Relaxed structures from a DFT study of N on O's site in amorphous In-Ga-Zn oxide (In:Ga:Zn = 1:1:2)

They can include metastable forms and reference structures, such as a clean host or a free molecule. Learned potentials proposed many of the starting structures, and made any amorphous part.

A periodic cell (Ga18In18NO89Zn36, charge +1), relaxed in r2SCAN:
162
Lattice="12.7859 0 0 0 12.7859 0 0 0 12.7859" pbc="T T T"
O 5.964 6.271 0
O 11.03 7.53 0.064
Ga 12.694 8.367 0.213
In 4.878 10.229 0.202
Zn 11.13 11.457 0.283
Zn 8.537 3.081 0.473
O 2.791 5.62 0.473
O 12.685 10.213 0.456
In 11.545 2.277 0.577
O 4.942 12.329 0.57
O 6.883 9.654 0.712
O 9.674 10.243 0.735
Zn 7.241 7.628 0.763
O 6.673 2.654 0.868
In 10.415 5.529 0.902
O 7.95 12.614 1.039
O 1.443 12.723 1.188
O 11.197 0.314 1.341
In 0.907 5.353 1.252
O 3.066 10.371 1.442
Ga 1.292 10.912 1.405
In 4.403 6.594 1.523
Ga 8.111 10.859 1.489
Zn 6.347 0.756 1.581
O 10.075 3.434 1.595
O 0.717 7.483 1.587
Zn 10.028 8.583 1.62
O 8.926 6.975 1.663
O 0.343 2.636 1.988
O 4.643 4.656 2.349
Zn 6.324 3.887 2.386
Zn 4.183 11.998 2.428
O 11.819 5.52 2.465
O 6.232 7.32 2.539
In 1.43 1.064 2.966
Ga 10.903 0.359 3.109
O 0.956 10.342 3.148
O 3.212 2.116 3.151
O 1.666 4.752 3.217
Zn 7.925 6.287 3.202
Zn 12.222 7.252 3.15
O 3.309 7.478 3.174
Zn 12.379 3.781 3.316
O 7.844 4.397 3.331
O 11.066 8.735 3.255
O 8.034 10.243 3.254
O 5.586 0.423 3.364
Ga 3.324 3.924 3.361
In 3.031 9.519 3.427
O 5.047 10.303 3.377
Zn 9.494 3.438 3.473
O 9.467 1.391 3.617
Ga 12.119 10.068 3.941
O 10.787 11.453 3.93
O 2.847 12.415 3.893
Zn 1.95 6.513 3.973
In 6.393 8.752 4.008
O 12.396 0.958 4.075
Ga 4.141 1.099 4.541
O 11.002 3.89 4.629
Ga 9.136 10.806 4.577
Zn 6.095 11.615 4.702
O 8.038 7.363 4.836
O 0.292 6.677 4.897
O 5.045 3.037 5.016
N 3.912 4.058 5.193
Ga 8.828 1.105 5.282
Zn 11.523 5.493 5.534
O 2.961 9.675 5.497
O 8.19 12.207 5.479
O 12.562 9.615 5.677
O 6.718 9.942 5.692
Zn 2.983 11.603 5.757
Ga 12.144 1.099 5.874
O 8.005 2.638 5.874
O 5.127 7.414 5.85
O 4.883 12.518 5.87
O 3.034 1.423 6.059
Zn 9.355 8.096 6.127
Zn 4.535 5.606 6.221
O 9.7 10.017 6.15
Zn 7.024 6.561 6.266
O 10.341 1.353 6.434
Ga 6.328 3.218 6.353
In 0.369 7.883 6.635
Ga 3.784 8.494 6.622
O 10.985 7.171 6.652
O 0.5 2.227 6.764
In 2.578 3.322 6.829
Zn 9.522 3.384 6.8
O 12.735 12.422 6.768
O 6.43 4.927 6.998
O 2.356 7.449 7.137
In 11.65 10.745 7.128
O 10.921 4.537 7.22
Zn 8.502 11.319 7.304
Ga 6.536 9.269 7.383
O 1.09 4.697 7.547
O 7.774 7.856 7.574
In 4.314 0.619 7.695
O 2.667 11.853 7.709
O 5.696 2.31 7.837
Zn 1.317 0.648 7.879
O 3.819 4.907 7.952
O 4.802 9.209 7.996
In 12.398 3.394 8.231
O 10.227 11.562 8.382
In 9.974 0.851 8.529
O 7.931 0.273 8.592
O 2.81 1.988 8.593
In 11 6.17 8.554
O 0.316 9.917 8.551
O 7.337 10.432 8.551
O 9.11 2.807 8.714
In 2.173 6.012 8.736
O 0.082 7.143 8.743
Zn 5.396 4.868 9.069
Ga 1.734 11.028 9.11
O 11.764 1.583 9.192
In 7.146 2.103 9.289
Zn 7.833 7.323 9.426
O 5.136 12.406 9.382
Zn 4.544 10.419 9.493
Ga 6.943 11.832 9.738
O 9.435 6.195 9.843
Ga 12.57 8.665 9.822
O 1.08 12.607 9.784
O 11.563 4.411 9.895
O 6.219 6.377 9.933
O 10.789 8.985 10.091
Ga 3.124 2.696 10.234
O 2.805 10.107 10.247
Zn 10.13 10.817 10.229
O 1.886 4.096 10.426
O 3.221 6.759 10.372
O 7.279 3.81 10.513
In 9.545 3.918 10.509
Ga 12.379 0.512 10.572
O 4.576 3.801 10.732
O 5.787 10.56 11.028
O 8.394 11.508 10.951
O 6.674 1.099 11.14
Zn 0.163 3.857 11.171
Zn 5.078 7.229 11.201
O 11.166 12.131 11.234
Zn 9.913 7.675 11.273
O 0.707 8.251 11.339
Zn 2.624 8.444 11.259
O 8.015 8.01 11.356
Zn 4.912 0.179 11.451
O 3.365 1.391 11.511
Zn 3.223 5.136 11.521
Zn 7.257 5.564 11.525
Zn 7.576 9.838 11.594
O 0.175 1.809 11.797
Zn 5.967 2.944 11.846
O 9.642 2.096 11.883
Zn 8.503 0.437 12.034
O 8.937 4.894 12.313
Zn 1.841 0.95 12.462
O 4.154 8.333 12.511
O 12.205 4.493 12.783

A periodic cell (Ga18In18NO89Zn36, charge +1), relaxed in HSE06:
162
Lattice="12.7859 0 0 0 12.7859 0 0 0 12.7859" pbc="T T T"
O 12.237 4.502 0.012
O 5.965 6.272 0.01
O 11.033 7.532 0.05
Ga 12.694 8.373 0.192
In 4.879 10.226 0.218
Zn 11.15 11.454 0.289
Zn 8.553 3.09 0.461
O 2.818 5.609 0.487
O 12.706 10.21 0.468
In 11.552 2.265 0.595
O 4.941 12.312 0.59
O 6.887 9.662 0.705
O 9.687 10.244 0.742
Zn 7.245 7.633 0.76
O 6.686 2.643 0.867
In 10.436 5.534 0.889
O 7.95 12.607 1.034
In 0.926 5.38 1.241
O 1.462 12.708 1.21
O 11.202 0.313 1.353
Ga 1.304 10.899 1.43
In 4.42 6.568 1.545
O 3.074 10.357 1.46
Ga 8.124 10.857 1.477
Zn 6.346 0.738 1.587
O 10.095 3.442 1.58
O 0.721 7.487 1.557
Zn 10.042 8.581 1.62
O 8.935 6.973 1.652
O 0.33 2.607 2.004
Zn 6.329 3.868 2.376
O 4.653 4.654 2.394
O 11.83 5.537 2.447
Zn 4.177 11.999 2.442
O 6.234 7.339 2.538
In 1.426 1.057 2.971
Ga 10.919 0.36 3.12
Zn 12.244 7.262 3.134
O 3.195 2.115 3.167
O 1.671 4.752 3.199
Zn 7.931 6.295 3.197
O 3.301 7.469 3.156
O 11.088 8.74 3.249
O 0.968 10.319 3.165
O 8.054 10.255 3.249
Zn 12.387 3.806 3.297
O 7.852 4.403 3.305
O 5.574 0.43 3.373
Ga 3.319 3.916 3.379
In 3.056 9.499 3.428
O 5.056 10.299 3.376
Zn 9.5 3.441 3.458
O 9.486 1.392 3.625
O 10.798 11.452 3.932
O 2.839 12.423 3.902
Zn 1.955 6.499 3.977
In 6.441 8.788 3.972
Ga 12.127 10.067 3.952
O 12.409 0.944 4.091
Ga 4.121 1.096 4.551
O 11.005 3.909 4.611
Ga 9.147 10.822 4.578
Zn 6.08 11.625 4.707
O 8.029 7.38 4.828
O 0.296 6.685 4.896
O 5.012 3.031 5.049
N 3.9 4.028 5.213
Ga 8.835 1.117 5.281
Zn 11.503 5.501 5.53
O 2.978 9.668 5.485
O 8.208 12.219 5.476
O 12.547 9.611 5.694
O 6.711 9.945 5.679
Zn 2.982 11.594 5.761
Ga 12.147 1.107 5.882
O 8.004 2.643 5.868
O 5.093 7.393 5.862
O 4.871 12.53 5.872
O 3.022 1.422 6.079
Zn 9.341 8.104 6.134
O 9.703 10.024 6.145
Zn 4.534 5.583 6.23
Zn 6.983 6.597 6.255
O 10.343 1.367 6.435
Ga 6.329 3.221 6.351
O 10.968 7.157 6.649
In 0.346 7.877 6.63
Ga 3.777 8.49 6.624
O 0.493 2.232 6.783
Zn 9.515 3.386 6.815
O 12.724 12.428 6.769
In 2.581 3.316 6.854
O 6.428 4.931 6.967
O 2.33 7.47 7.145
In 11.653 10.757 7.132
O 10.929 4.532 7.226
Zn 8.511 11.322 7.3
Ga 6.527 9.29 7.373
O 1.103 4.676 7.591
O 7.751 7.871 7.57
In 4.317 0.63 7.688
O 2.664 11.853 7.71
O 5.716 2.31 7.839
Zn 1.334 0.648 7.865
O 3.809 4.909 7.961
O 4.8 9.214 7.986
In 12.391 3.393 8.239
O 10.232 11.581 8.369
In 9.977 0.863 8.517
In 10.996 6.16 8.549
O 7.319 10.459 8.534
O 7.949 0.296 8.594
O 2.833 1.986 8.601
O 0.297 9.932 8.557
O 9.107 2.815 8.721
In 2.177 6.03 8.718
O 0.058 7.151 8.728
Zn 5.364 4.86 9.094
Ga 1.718 11.037 9.104
O 11.742 1.597 9.208
In 7.151 2.11 9.29
O 5.146 12.41 9.34
Zn 7.823 7.304 9.414
Zn 4.538 10.446 9.474
Ga 6.947 11.863 9.721
O 9.438 6.198 9.826
Ga 12.555 8.669 9.811
O 1.062 12.614 9.768
O 11.556 4.402 9.899
O 6.218 6.352 9.944
O 10.784 8.993 10.09
O 2.8 10.115 10.218
Zn 10.131 10.831 10.219
Ga 3.128 2.665 10.254
O 3.201 6.74 10.37
O 7.296 3.782 10.544
In 9.55 3.907 10.515
O 1.886 4.042 10.469
Ga 12.369 0.512 10.568
O 4.574 3.776 10.742
O 8.386 11.506 10.934
O 5.754 10.626 11.042
O 6.667 1.076 11.114
Zn 0.149 3.836 11.181
Zn 5.075 7.213 11.21
Zn 2.626 8.455 11.231
O 11.178 12.12 11.236
Zn 9.898 7.689 11.263
O 7.998 8.027 11.332
O 0.703 8.269 11.321
Zn 4.916 0.127 11.449
O 3.367 1.349 11.513
Zn 3.196 5.119 11.521
Zn 7.26 5.553 11.53
Zn 7.534 9.85 11.572
O 0.161 1.788 11.815
Zn 5.967 2.908 11.844
O 9.641 2.093 11.879
Zn 8.492 0.431 12.027
O 8.964 4.903 12.301
Zn 1.834 0.939 12.473
O 4.16 8.358 12.478

A periodic cell (Ga18In18NO89Zn36, net moment 1 μB), relaxed in r2SCAN:
162
Lattice="12.7859 0 0 0 12.7859 0 0 0 12.7859" pbc="T T T"
O 12.265 4.548 0.02
O 11.029 7.552 0.032
Ga 12.672 8.423 0.166
In 4.875 10.256 0.173
Zn 11.103 11.461 0.287
O 12.683 10.259 0.433
O 2.895 5.605 0.494
O 4.89 12.326 0.531
In 11.529 2.261 0.593
Zn 8.505 3.131 0.616
O 6.877 9.658 0.683
O 9.682 10.215 0.746
Zn 7.238 7.648 0.768
In 10.453 5.556 0.914
O 6.662 2.614 0.967
O 7.952 12.584 1.012
In 0.971 5.494 1.211
O 1.478 12.704 1.216
O 11.177 0.298 1.352
Ga 1.294 10.899 1.417
Zn 6.32 0.693 1.528
O 0.768 7.59 1.517
O 3.064 10.337 1.466
Ga 8.116 10.84 1.483
O 10.126 3.474 1.613
In 4.481 6.457 1.636
O 8.925 6.99 1.648
Zn 10.057 8.567 1.653
O 0.322 2.534 1.987
Zn 4.111 11.909 2.443
O 4.746 4.596 2.514
O 11.87 5.602 2.453
O 6.259 7.298 2.553
Zn 6.298 3.531 2.864
In 1.459 1.053 2.998
Ga 10.93 0.353 3.127
O 3.245 2.11 3.135
O 1.641 4.695 3.081
Zn 7.925 6.236 3.17
O 3.239 7.346 3.181
Zn 12.417 7.287 3.175
O 0.953 10.317 3.15
O 5.579 0.212 3.269
Zn 12.516 3.851 3.25
O 7.954 4.363 3.318
O 11.127 8.687 3.253
O 8.011 10.248 3.251
Ga 3.347 3.889 3.425
In 2.984 9.37 3.413
O 4.982 10.181 3.422
Zn 9.631 3.484 3.525
O 9.527 1.424 3.642
Ga 12.107 10.068 3.936
O 10.766 11.432 3.915
O 2.84 12.449 3.925
In 6.383 8.715 4.044
O 12.43 0.88 4.11
Zn 2.164 6.209 4.286
Ga 4.313 1.155 4.483
O 5.541 2.684 4.563
O 11.184 3.88 4.618
Ga 9.105 10.817 4.582
Zn 6.053 11.556 4.669
O 8.058 7.362 4.806
O 0.385 6.669 4.93
N 3.173 4.664 5.177
Ga 8.868 1.149 5.301
Zn 11.604 5.486 5.549
O 2.89 9.66 5.489
O 8.232 12.247 5.489
O 12.549 9.63 5.673
O 6.778 9.965 5.689
Zn 3 11.593 5.703
O 5.131 7.501 5.83
O 4.869 12.498 5.846
Ga 12.153 1.123 5.887
O 3.293 1.7 6.01
O 8.066 2.657 5.952
Ga 6.286 3.159 6.143
Zn 9.376 8.079 6.095
O 9.692 10.007 6.141
Zn 4.421 5.71 6.245
Zn 7.013 6.55 6.204
O 10.371 1.386 6.47
O 11.004 7.165 6.648
In 0.385 7.915 6.64
Ga 3.774 8.546 6.628
O 6.25 4.918 6.684
O 0.528 2.244 6.779
In 2.486 3.418 6.828
O 12.7 12.455 6.826
Zn 9.489 3.421 6.898
In 11.613 10.765 7.101
O 10.913 4.542 7.231
O 2.368 7.489 7.197
Zn 8.475 11.345 7.288
Ga 6.554 9.273 7.372
In 4.313 0.701 7.633
O 0.993 4.744 7.641
O 7.749 7.822 7.552
O 2.634 11.934 7.637
O 5.712 2.388 7.76
Zn 1.279 0.686 7.944
O 3.78 4.915 7.971
O 4.816 9.256 7.978
In 12.355 3.377 8.264
O 10.199 11.569 8.375
In 9.963 0.852 8.54
O 0.292 9.932 8.502
O 7.336 10.447 8.548
O 7.914 0.307 8.576
O 2.767 2.016 8.585
In 11.006 6.17 8.566
O 9.117 2.81 8.787
In 2.13 6.039 8.774
O 0.065 7.175 8.753
Ga 1.722 11.048 9.021
Zn 5.297 4.835 9.129
O 11.764 1.569 9.206
In 7.111 2.144 9.257
O 5.123 12.466 9.316
Zn 7.813 7.292 9.409
Zn 4.548 10.49 9.454
Ga 6.933 11.874 9.724
O 9.43 6.199 9.845
Ga 12.546 8.709 9.799
O 1.071 12.588 9.792
O 11.542 4.403 9.935
O 6.205 6.325 9.922
O 10.77 9.009 10.087
O 2.798 10.113 10.127
Ga 3.099 2.678 10.244
Zn 10.106 10.833 10.222
O 3.214 6.747 10.38
O 1.895 4.097 10.469
Ga 12.381 0.502 10.591
O 7.28 3.789 10.574
In 9.536 3.905 10.588
O 4.582 3.751 10.755
O 8.393 11.537 10.938
O 5.793 10.664 10.989
O 6.663 1.1 11.114
Zn 0.164 3.863 11.198
Zn 5.089 7.252 11.18
Zn 2.621 8.486 11.19
O 11.143 12.143 11.236
Zn 9.881 7.693 11.266
O 7.982 8.04 11.301
O 0.706 8.312 11.302
Zn 4.894 0.176 11.414
O 3.33 1.366 11.504
Zn 3.26 5.129 11.531
Zn 7.231 5.541 11.56
Zn 7.554 9.867 11.559
O 0.166 1.807 11.807
Zn 5.998 2.909 11.921
Zn 8.5 0.463 12.036
O 9.627 2.12 11.964
O 8.928 4.916 12.36
O 4.163 8.435 12.366
Zn 1.829 0.965 12.51
O 5.945 6.321 12.778

A periodic cell (Ga18In18NO89Zn36, net moment 1 μB), relaxed in HSE06:
162
Lattice="12.7859 0 0 0 12.7859 0 0 0 12.7859" pbc="T T T"
O 12.288 4.58 0.028
O 5.945 6.329 0.004
O 11.029 7.557 0.02
Ga 12.672 8.421 0.147
In 4.879 10.257 0.188
Zn 11.12 11.447 0.293
O 12.703 10.249 0.442
O 2.909 5.617 0.507
O 4.891 12.31 0.549
In 11.513 2.227 0.609
Zn 8.507 3.144 0.614
O 6.878 9.665 0.679
Zn 7.237 7.654 0.776
O 9.687 10.212 0.754
In 10.466 5.558 0.896
O 6.665 2.606 0.969
O 7.949 12.574 1.009
In 0.978 5.513 1.202
O 1.491 12.687 1.235
O 11.175 0.28 1.371
Ga 1.302 10.884 1.438
Zn 6.323 0.682 1.536
O 0.759 7.587 1.497
O 3.072 10.33 1.481
Ga 8.125 10.836 1.48
O 10.142 3.475 1.594
O 8.93 6.987 1.634
In 4.496 6.436 1.655
Zn 10.068 8.56 1.654
O 0.29 2.505 1.998
O 11.853 5.615 2.442
Zn 4.097 11.926 2.445
O 4.723 4.594 2.551
O 6.258 7.307 2.558
Zn 6.281 3.526 2.877
In 1.446 1.046 3
Ga 10.947 0.347 3.144
O 1.623 4.713 3.058
O 3.213 2.113 3.153
Zn 12.49 3.866 3.219
Zn 7.934 6.241 3.164
Zn 12.415 7.289 3.162
O 3.255 7.36 3.163
O 0.962 10.294 3.164
O 5.564 0.221 3.273
O 7.95 4.363 3.27
O 11.139 8.694 3.254
O 8.03 10.256 3.251
Ga 3.294 3.891 3.411
In 3.013 9.371 3.416
O 5 10.177 3.417
Zn 9.619 3.476 3.505
O 9.544 1.415 3.647
Ga 12.116 10.063 3.949
O 10.781 11.428 3.928
O 2.83 12.461 3.929
In 6.415 8.733 4.025
O 12.441 0.873 4.131
Zn 2.159 6.234 4.248
Ga 4.303 1.163 4.489
O 5.541 2.671 4.571
O 11.164 3.893 4.603
Ga 9.116 10.827 4.586
Zn 6.027 11.554 4.663
O 8.056 7.373 4.796
O 0.386 6.668 4.928
N 3.161 4.639 5.191
Ga 8.884 1.154 5.302
Zn 11.582 5.489 5.534
O 2.91 9.668 5.477
O 8.261 12.254 5.496
O 12.54 9.621 5.69
O 6.778 9.968 5.679
Zn 2.993 11.601 5.706
O 5.112 7.503 5.835
O 4.859 12.505 5.843
Ga 12.168 1.128 5.903
O 8.086 2.668 5.934
O 3.299 1.706 6.029
Ga 6.305 3.157 6.133
Zn 9.367 8.085 6.099
O 9.7 10.01 6.141
Zn 6.985 6.58 6.193
Zn 4.425 5.707 6.263
O 10.384 1.397 6.474
O 6.248 4.92 6.613
O 10.989 7.145 6.642
In 0.364 7.9 6.628
Ga 3.771 8.554 6.624
O 0.535 2.244 6.806
O 12.698 12.456 6.833
In 2.518 3.407 6.877
Zn 9.51 3.414 6.904
In 11.619 10.773 7.104
O 10.943 4.534 7.239
O 2.351 7.508 7.189
Zn 8.489 11.345 7.288
Ga 6.547 9.288 7.362
O 7.731 7.833 7.547
In 4.331 0.707 7.624
O 2.631 11.941 7.64
O 1.033 4.716 7.692
O 5.743 2.384 7.752
Zn 1.3 0.69 7.945
O 3.792 4.923 7.991
O 4.815 9.262 7.969
In 12.367 3.378 8.28
O 10.209 11.586 8.364
In 9.968 0.862 8.529
O 0.277 9.948 8.511
O 7.324 10.465 8.534
O 7.934 0.324 8.584
O 2.804 2.01 8.602
In 11.006 6.158 8.56
O 0.048 7.18 8.73
O 9.116 2.816 8.79
In 2.149 6.067 8.751
Ga 1.708 11.06 9.016
O 11.748 1.579 9.219
Zn 5.264 4.827 9.196
In 7.118 2.146 9.257
O 5.14 12.47 9.277
Zn 7.808 7.283 9.399
Zn 4.545 10.512 9.437
Ga 6.94 11.892 9.71
O 9.436 6.204 9.826
Ga 12.536 8.709 9.785
O 1.058 12.597 9.787
O 11.532 4.39 9.94
O 6.205 6.316 9.938
O 10.769 9.014 10.08
O 2.795 10.121 10.096
Zn 10.11 10.843 10.21
Ga 3.102 2.643 10.275
O 3.194 6.73 10.383
O 1.89 4.032 10.522
Ga 12.369 0.5 10.589
O 7.281 3.773 10.586
In 9.535 3.891 10.591
O 4.571 3.729 10.784
O 8.389 11.534 10.923
O 5.771 10.723 10.999
O 6.657 1.088 11.094
Zn 0.143 3.841 11.216
Zn 5.085 7.246 11.194
Zn 2.618 8.499 11.161
O 11.156 12.129 11.241
Zn 9.872 7.706 11.254
O 7.974 8.059 11.276
O 0.699 8.322 11.284
Zn 4.903 0.131 11.414
O 3.33 1.318 11.512
Zn 3.218 5.112 11.54
Zn 7.523 9.879 11.546
Zn 7.236 5.544 11.564
O 0.142 1.784 11.829
Zn 6 2.882 11.924
Zn 8.484 0.455 12.031
O 9.621 2.116 11.964
O 8.946 4.92 12.344
O 4.166 8.477 12.32
Zn 1.815 0.95 12.519

A periodic cell (Ga18In18NO89Zn36, charge -1), relaxed in r2SCAN:
162
Lattice="12.7859 0 0 0 12.7859 0 0 0 12.7859" pbc="T T T"
O 12.267 4.565 0.025
O 5.934 6.334 0.01
O 11.022 7.564 0.031
Ga 12.662 8.44 0.161
In 4.872 10.273 0.161
Zn 11.089 11.457 0.275
O 12.678 10.275 0.433
O 2.897 5.676 0.457
O 4.87 12.336 0.505
In 11.507 2.246 0.587
Zn 8.491 3.137 0.62
O 6.866 9.661 0.686
O 9.664 10.214 0.737
Zn 7.211 7.656 0.799
In 10.449 5.56 0.912
O 6.656 2.606 0.958
O 7.929 12.581 1.005
In 0.982 5.526 1.202
O 1.49 12.708 1.222
O 11.144 0.283 1.344
Ga 1.29 10.906 1.425
Zn 6.293 0.69 1.515
O 0.756 7.617 1.511
O 3.058 10.335 1.468
Ga 8.105 10.842 1.492
O 10.115 3.474 1.6
O 8.91 6.996 1.647
In 4.463 6.424 1.679
Zn 10.046 8.568 1.653
O 0.261 2.48 2
Zn 4.083 11.885 2.447
O 4.722 4.542 2.492
O 11.838 5.622 2.454
O 6.249 7.274 2.58
Zn 6.282 3.518 2.882
In 1.466 1.066 3.009
O 1.614 4.673 2.999
Ga 10.947 0.353 3.125
O 5.555 0.18 3.243
O 3.243 2.126 3.171
Zn 12.537 3.875 3.232
Zn 7.931 6.229 3.177
O 3.196 7.303 3.191
Zn 12.417 7.298 3.169
O 11.113 8.696 3.25
O 0.946 10.306 3.151
O 7.952 4.353 3.301
O 7.996 10.26 3.255
In 2.969 9.319 3.401
O 4.974 10.143 3.42
Zn 9.64 3.487 3.518
Ga 3.32 3.921 3.494
O 9.542 1.424 3.635
Ga 12.1 10.068 3.937
O 10.761 11.431 3.912
O 2.831 12.44 3.926
O 12.444 0.838 4.126
In 6.342 8.668 4.092
Zn 2.133 6.125 4.387
Ga 4.318 1.15 4.485
O 5.625 2.604 4.567
O 11.191 3.873 4.606
Ga 9.098 10.819 4.58
Zn 6.043 11.529 4.637
O 8.064 7.345 4.82
O 0.334 6.69 4.925
N 3.187 4.708 5.199
Ga 8.885 1.152 5.294
Zn 11.603 5.485 5.534
O 2.914 9.635 5.478
O 8.242 12.255 5.489
O 12.548 9.638 5.675
O 6.793 9.963 5.688
Zn 3.018 11.567 5.692
O 5.179 7.49 5.843
O 4.88 12.472 5.837
Ga 12.166 1.127 5.894
O 3.293 1.673 6.012
O 8.099 2.662 5.95
Ga 6.313 3.144 6.147
Zn 9.377 8.087 6.098
O 9.693 10.013 6.139
Zn 4.515 5.607 6.196
Zn 7.051 6.529 6.242
O 10.383 1.381 6.47
In 0.372 7.913 6.641
Ga 3.784 8.505 6.618
O 10.989 7.167 6.661
O 0.541 2.256 6.768
In 2.527 3.459 6.773
O 6.355 4.884 6.768
O 12.706 12.465 6.849
Zn 9.509 3.43 6.899
In 11.612 10.777 7.097
O 10.94 4.538 7.229
O 2.348 7.533 7.233
Zn 8.469 11.357 7.282
Ga 6.553 9.271 7.369
In 4.32 0.693 7.619
O 7.763 7.834 7.566
O 2.641 11.925 7.625
O 5.729 2.354 7.747
O 1.01 4.751 7.661
Zn 1.317 0.707 7.92
O 3.825 4.924 8.008
O 4.816 9.246 7.971
In 12.39 3.381 8.272
O 10.194 11.576 8.37
In 9.966 0.861 8.537
O 0.281 9.951 8.508
O 7.334 10.455 8.539
O 7.918 0.309 8.587
O 2.783 2.031 8.569
In 11.014 6.162 8.567
O 9.117 2.817 8.787
In 2.174 6.042 8.757
O 0.055 7.186 8.755
Ga 1.72 11.059 9.01
Zn 5.341 4.847 9.138
O 11.761 1.581 9.209
In 7.112 2.149 9.257
O 5.117 12.464 9.316
Zn 7.822 7.307 9.419
Zn 4.547 10.479 9.447
Ga 6.929 11.87 9.726
O 9.435 6.199 9.847
Ga 12.538 8.717 9.792
O 1.084 12.607 9.779
O 11.54 4.4 9.939
O 6.218 6.346 9.948
O 10.763 9.021 10.088
O 2.794 10.129 10.123
Ga 3.102 2.689 10.229
Zn 10.102 10.843 10.214
O 3.215 6.765 10.382
O 1.895 4.095 10.486
Ga 12.391 0.506 10.579
O 7.272 3.804 10.565
In 9.53 3.914 10.585
O 4.585 3.753 10.765
O 8.395 11.543 10.94
O 5.807 10.659 10.974
O 6.655 1.107 11.109
Zn 0.163 3.871 11.208
Zn 5.081 7.262 11.193
Zn 2.61 8.494 11.18
O 11.157 12.142 11.224
Zn 9.885 7.698 11.263
O 7.992 8.052 11.301
O 0.695 8.333 11.3
Zn 4.876 0.19 11.393
O 3.316 1.376 11.495
Zn 3.271 5.134 11.521
Zn 7.227 5.559 11.578
Zn 7.564 9.872 11.571
O 0.157 1.808 11.809
Zn 5.99 2.917 11.922
Zn 8.481 0.47 12.036
O 9.613 2.121 11.958
O 4.158 8.473 12.337
O 8.92 4.92 12.36
Zn 1.823 0.978 12.517

A periodic cell (Ga18In18NO89Zn36, charge -1), relaxed in HSE06:
162
Lattice="12.7859 0 0 0 12.7859 0 0 0 12.7859" pbc="T T T"
O 12.299 4.616 0.034
O 5.937 6.34 0.024
O 11.021 7.571 0.02
Ga 12.664 8.436 0.142
In 4.872 10.267 0.182
Zn 11.106 11.439 0.282
O 12.699 10.264 0.442
O 2.916 5.687 0.47
O 4.867 12.314 0.531
In 11.49 2.203 0.603
Zn 8.498 3.15 0.616
O 6.866 9.666 0.681
O 9.669 10.211 0.749
Zn 7.207 7.662 0.813
In 10.471 5.563 0.895
O 6.664 2.593 0.956
O 7.927 12.569 1.001
In 1.001 5.544 1.204
O 1.506 12.692 1.239
O 11.15 0.26 1.366
Ga 1.297 10.891 1.448
Zn 6.297 0.675 1.524
O 0.747 7.612 1.494
O 3.062 10.319 1.485
Ga 8.113 10.837 1.491
O 10.137 3.474 1.581
O 8.915 6.993 1.634
In 4.472 6.401 1.703
Zn 10.057 8.561 1.655
O 0.234 2.456 2.009
Zn 4.068 11.899 2.45
O 4.709 4.537 2.52
O 11.823 5.633 2.453
O 6.242 7.281 2.588
Zn 6.277 3.512 2.884
In 1.462 1.066 3.006
O 1.604 4.672 2.988
Ga 10.97 0.345 3.145
O 3.222 2.129 3.185
Zn 12.514 3.885 3.206
Zn 7.939 6.235 3.172
O 3.189 7.302 3.181
Zn 12.417 7.3 3.157
O 0.954 10.285 3.166
O 5.544 0.184 3.25
O 7.955 4.356 3.252
O 11.125 8.703 3.252
O 8.011 10.272 3.258
In 2.991 9.31 3.404
O 4.984 10.131 3.417
Zn 9.632 3.478 3.496
Ga 3.299 3.917 3.508
O 9.564 1.414 3.639
O 10.778 11.429 3.93
O 2.821 12.452 3.927
Ga 12.108 10.063 3.952
O 12.46 0.837 4.144
In 6.356 8.677 4.089
Zn 2.119 6.123 4.38
Ga 4.311 1.155 4.488
O 5.626 2.595 4.567
O 11.171 3.884 4.596
Ga 9.107 10.829 4.584
Zn 6.015 11.525 4.633
O 8.061 7.359 4.81
O 0.322 6.691 4.928
N 3.156 4.702 5.209
Ga 8.906 1.156 5.294
Zn 11.576 5.489 5.523
O 2.935 9.645 5.465
O 8.271 12.263 5.498
O 12.538 9.632 5.694
O 6.788 9.969 5.683
Zn 3.009 11.577 5.694
O 5.162 7.494 5.826
O 4.868 12.483 5.833
Ga 12.182 1.137 5.908
O 8.123 2.671 5.928
O 3.3 1.688 6.023
Ga 6.337 3.139 6.131
Zn 9.368 8.097 6.102
O 9.7 10.019 6.14
Zn 4.524 5.59 6.168
Zn 7.027 6.563 6.234
O 10.398 1.393 6.474
In 0.344 7.901 6.633
Ga 3.784 8.512 6.609
O 6.357 4.888 6.679
O 10.966 7.147 6.657
O 0.543 2.264 6.795
In 2.537 3.463 6.791
Zn 9.531 3.424 6.903
O 12.706 12.471 6.854
In 11.619 10.792 7.101
O 10.968 4.532 7.241
O 2.329 7.557 7.216
Zn 8.483 11.359 7.285
Ga 6.548 9.291 7.365
In 4.335 0.711 7.606
O 7.743 7.848 7.564
O 2.636 11.938 7.626
O 5.764 2.355 7.736
O 1.045 4.726 7.731
Zn 1.339 0.719 7.923
O 3.84 4.942 8.001
O 4.816 9.244 7.963
In 12.397 3.383 8.294
O 10.205 11.597 8.36
In 9.971 0.874 8.526
O 0.262 9.975 8.52
O 7.32 10.478 8.53
O 7.939 0.331 8.593
O 2.816 2.032 8.576
In 11.012 6.154 8.565
In 2.204 6.075 8.72
O 0.032 7.2 8.729
O 9.117 2.826 8.789
Ga 1.705 11.076 9.003
O 11.746 1.591 9.224
Zn 5.292 4.844 9.198
In 7.12 2.156 9.256
O 5.133 12.468 9.267
Zn 7.814 7.294 9.412
Zn 4.544 10.507 9.424
Ga 6.934 11.9 9.712
O 9.44 6.203 9.832
Ga 12.526 8.723 9.78
O 1.074 12.62 9.777
O 11.53 4.389 9.951
O 6.219 6.326 9.966
O 10.76 9.028 10.084
O 2.79 10.136 10.085
Zn 10.104 10.854 10.204
Ga 3.105 2.647 10.255
O 3.197 6.741 10.381
Ga 12.379 0.503 10.579
O 7.282 3.778 10.591
In 9.532 3.901 10.591
O 1.891 4.016 10.55
O 4.576 3.727 10.783
O 8.389 11.541 10.925
O 5.776 10.732 10.988
O 6.649 1.086 11.084
Zn 2.608 8.506 11.141
Zn 0.142 3.852 11.234
Zn 5.078 7.246 11.211
O 11.168 12.127 11.23
Zn 9.87 7.715 11.255
O 7.979 8.076 11.27
O 0.69 8.344 11.28
Zn 4.887 0.131 11.395
O 3.323 1.32 11.498
Zn 3.223 5.111 11.529
Zn 7.232 5.553 11.588
Zn 7.523 9.888 11.555
O 0.134 1.782 11.834
Zn 5.99 2.882 11.922
Zn 8.467 0.461 12.032
O 9.612 2.114 11.96
O 8.944 4.925 12.349
O 4.16 8.511 12.287
Zn 1.814 0.958 12.519
